Relaxed structures: Mg2PBr

In Mg2PBr, every Br atom was replaced by Cl or I. Each began in the structure of Mg2PBr, and the atoms and the lattice relaxed within its symmetry.

Mg2PBr (P3m1), relaxed in PBE (VASP):
{"group": "P3m1", "cell": {"a": 3.986, "c": 6.798}, "sites": [["Br", "1c", "2/3", "1/3", 0.0028], ["Mg", "1b", "1/3", "2/3", 0.2699], ["Mg", "1c", "2/3", "1/3", 0.6163], ["P", "1a", 0, 0, 0.4595]]}

Mg2PI (P3m1), relaxed in PBE (VASP):
{"group": "P3m1", "cell": {"a": 4.056, "c": 7.194}, "sites": [["I", "1c", "2/3", "1/3", 0.002], ["Mg", "1b", "1/3", "2/3", 0.2818], ["Mg", "1c", "2/3", "1/3", 0.6042], ["P", "1a", 0, 0, 0.4606]]}

Mg2PI (P3m1), held on the lattice of Mg2PBr, relaxed in PBE (VASP):
{"group": "P3m1", "cell": {"a": 3.986, "c": 6.798}, "sites": [["I", "1c", "2/3", "1/3", 0.0035], ["Mg", "1b", "1/3", "2/3", 0.2791], ["Mg", "1c", "2/3", "1/3", 0.6041], ["P", "1a", 0, 0, 0.4618]]}
